Relaxed structures: Im-3m Ta(110) on Pnma LaRhO3(001)

6 cells of Ta(110) on 1 of LaRhO3(001), with [1-1-1] along [100]; the film is strained by +0.3% and −2.3% in the plane and +1.3% along its normal. The learned potential PET-MAD placed the film on the substrate, for up to three pairs of terminations. DFT then relaxed up to 6 Å on each side of the interface, with the rest of the substrate held and the rest of the film rigid, and the same atoms of each slab alone.

The interface (16 La, 48 O, 16 Rh and 30 Ta atoms), relaxed in r2SCAN+rVV10:
110
Lattice="5.7208 0 0 0 7.8813 0 0 0 46.08" pbc="T T F"
O 0.982 4.111 6.77
O 0.984 7.739 6.767
O 2.727 1.978 7.284
La 0.284 1.984 7.586
La 5.539 5.925 7.569
Rh 2.677 0.033 7.784
Rh 2.677 3.927 7.787
O 3.069 5.92 7.985
O 4.553 0.377 8.738
O 4.543 3.576 8.741
O 1.75 0.349 9.5
O 1.717 3.548 9.475
O 0.168 5.913 9.864
La 3.262 1.971 10.337
Rh 5.713 0.002 10.415
Rh 5.709 3.942 10.415
La 2.562 5.909 10.462
O 5.594 1.973 10.979
O 3.999 4.339 11.509
O 4.007 7.477 11.512
O 1.146 4.331 12.108
O 1.146 7.491 12.108
O 2.73 1.97 12.648
La 5.374 5.911 13.102
Rh 2.86 0 13.185
Rh 2.86 3.941 13.185
La 0.347 1.97 13.268
O 2.991 5.911 13.722
O 4.575 0.39 14.263
O 4.575 3.55 14.263
O 1.715 0.39 14.864
O 1.715 3.55 14.864
O 0.131 5.911 15.405
Rh 0 0 15.942
La 3.208 1.97 15.859
Rh 0 3.941 15.942
La 2.513 5.911 16.025
O 5.59 1.97 16.479
O 4.006 4.331 17.02
O 4.006 7.491 17.02
O 1.146 4.331 17.621
O 1.146 7.491 17.621
O 2.73 1.97 18.162
La 5.374 5.911 18.616
Rh 2.86 0 18.699
Rh 2.86 3.941 18.699
La 0.347 1.97 18.782
O 2.991 5.911 19.236
O 4.575 0.39 19.776
O 4.575 3.55 19.776
O 1.715 0.39 20.378
O 1.715 3.55 20.378
O 0.131 5.911 20.919
La 3.208 1.97 21.373
Rh 0 0 21.456
Rh 0 3.941 21.456
La 2.513 5.911 21.538
O 5.59 1.97 21.993
O 4.006 4.331 22.533
O 4.006 7.491 22.533
O 1.089 7.471 23.137
O 1.097 4.325 23.154
O 2.622 1.938 23.698
Rh 2.863 3.884 24.176
Rh 2.839 7.87 24.166
La 0.243 1.989 24.31
La 5.463 5.952 24.344
O 3.059 5.884 24.59
O 4.476 0.324 25.315
O 4.45 3.605 25.45
O 1.675 3.53 25.817
O 1.614 0.172 25.85
La 3.113 1.813 26.567
La 2.572 5.6 26.774
O 0.158 5.855 26.938
Rh 5.32 4.157 27.866
Rh 0.671 7.625 27.942
O 4.436 2.311 28.526
O 2.518 4.165 28.815
O 3.534 6.855 28.795
Ta 4.965 7.75 29.938
Ta 0.108 2.445 29.988
Ta 2.963 2.497 30.009
Ta 1.024 5.036 29.962
Ta 3.939 5.163 29.991
Ta 2.08 7.702 29.975
Ta 0.969 1.075 32.32
Ta 3.84 1.086 32.31
Ta 1.924 3.713 32.341
Ta 4.801 3.705 32.312
Ta 0.01 6.332 32.306
Ta 2.872 6.326 32.346
Ta 2.825 2.363 34.67
Ta 5.686 2.363 34.67
Ta 0.918 4.991 34.67
Ta 3.779 4.991 34.67
Ta 1.872 7.618 34.67
Ta 4.732 7.618 34.67
Ta 0.921 1.053 37.055
Ta 3.782 1.053 37.055
Ta 1.875 3.68 37.055
Ta 4.735 3.68 37.055
Ta 2.828 6.307 37.055
Ta 5.689 6.307 37.055
Ta 2.832 2.368 39.293
Ta 5.692 2.368 39.293
Ta 0.925 4.995 39.293
Ta 3.785 4.995 39.293
Ta 1.878 7.623 39.293
Ta 4.739 7.623 39.293

The slab of Pnma LaRhO3(001) alone (16 La, 48 O and 16 Rh atoms), relaxed in r2SCAN+rVV10:
80
Lattice="5.7208 0 0 0 7.8813 0 0 0 34.56" pbc="T T F"
O 0.982 4.111 6.726
O 0.984 7.739 6.724
O 2.727 1.978 7.24
La 0.284 1.984 7.542
La 5.539 5.925 7.526
Rh 2.677 0.033 7.741
Rh 2.677 3.927 7.744
O 3.069 5.92 7.942
O 4.553 0.377 8.694
O 4.543 3.576 8.698
O 1.717 3.548 9.431
O 1.75 0.349 9.456
O 0.168 5.913 9.82
La 3.262 1.971 10.293
Rh 5.713 0.002 10.371
Rh 5.709 3.942 10.372
La 2.562 5.909 10.418
O 5.594 1.973 10.936
O 3.999 4.339 11.465
O 4.007 7.477 11.468
O 1.146 4.331 12.064
O 1.146 7.491 12.064
O 2.73 1.97 12.605
Rh 2.86 0 13.142
Rh 2.86 3.941 13.142
La 5.374 5.911 13.059
La 0.347 1.97 13.224
O 2.991 5.911 13.678
O 4.575 0.39 14.219
O 4.575 3.55 14.219
O 1.715 0.39 14.821
O 1.715 3.55 14.821
O 0.131 5.911 15.362
La 3.208 1.97 15.816
Rh 0 0 15.898
Rh 0 3.941 15.898
La 2.513 5.911 15.981
O 5.59 1.97 16.435
O 4.006 4.331 16.976
O 4.006 7.491 16.976
O 1.146 4.331 17.578
O 1.146 7.491 17.578
O 2.73 1.97 18.118
La 5.374 5.911 18.573
Rh 2.86 0 18.655
La 0.347 1.97 18.738
Rh 2.86 3.941 18.655
O 2.991 5.911 19.192
O 4.575 0.39 19.733
O 4.575 3.55 19.733
O 1.715 0.39 20.334
O 1.715 3.55 20.334
O 0.131 5.911 20.875
La 3.208 1.97 21.329
Rh 0 0 21.412
Rh 0 3.941 21.412
La 2.513 5.911 21.495
O 5.59 1.97 21.949
O 4.006 4.331 22.49
O 4.006 7.491 22.49
O 1.142 4.348 23.075
O 1.152 7.483 23.082
O 2.726 1.987 23.625
La 5.426 5.914 24.133
Rh 2.845 0.018 24.176
Rh 2.831 3.961 24.172
La 0.384 1.984 24.256
O 3.018 5.926 24.724
O 4.623 0.294 25.061
O 4.526 3.526 25.136
O 1.668 0.423 25.839
O 1.629 3.643 25.823
O 0.18 5.989 26.622
Rh 5.496 0.119 26.807
Rh 5.483 4.003 26.783
La 3.089 2.073 27.018
La 2.649 6.019 27.025
O 5.552 2.054 27.323
O 3.783 4.195 27.826
O 3.797 7.838 27.839

The strained slab of Im-3m Ta(110) alone (30 Ta atoms), relaxed in r2SCAN+rVV10:
30
Lattice="5.7208 0 0 0 7.8813 0 0 0 22.4" pbc="T T F"
Ta 0.103 2.333 6.605
Ta 2.964 2.333 6.605
Ta 1.056 4.96 6.605
Ta 3.917 4.96 6.605
Ta 2.01 7.587 6.605
Ta 4.87 7.587 6.605
Ta 1.056 1.019 8.865
Ta 3.917 1.019 8.865
Ta 2.01 3.646 8.865
Ta 4.87 3.646 8.865
Ta 0.103 6.273 8.865
Ta 2.963 6.273 8.865
Ta 0.103 2.332 11.201
Ta 2.963 2.332 11.201
Ta 1.056 4.959 11.201
Ta 3.917 4.959 11.201
Ta 2.01 7.586 11.201
Ta 4.87 7.586 11.201
Ta 1.059 1.021 13.585
Ta 3.92 1.021 13.585
Ta 2.013 3.648 13.585
Ta 4.873 3.648 13.585
Ta 0.106 6.276 13.585
Ta 2.966 6.276 13.585
Ta 0.109 2.337 15.824
Ta 2.97 2.337 15.824
Ta 1.063 4.964 15.824
Ta 3.923 4.964 15.824
Ta 2.016 7.591 15.824
Ta 4.877 7.591 15.824
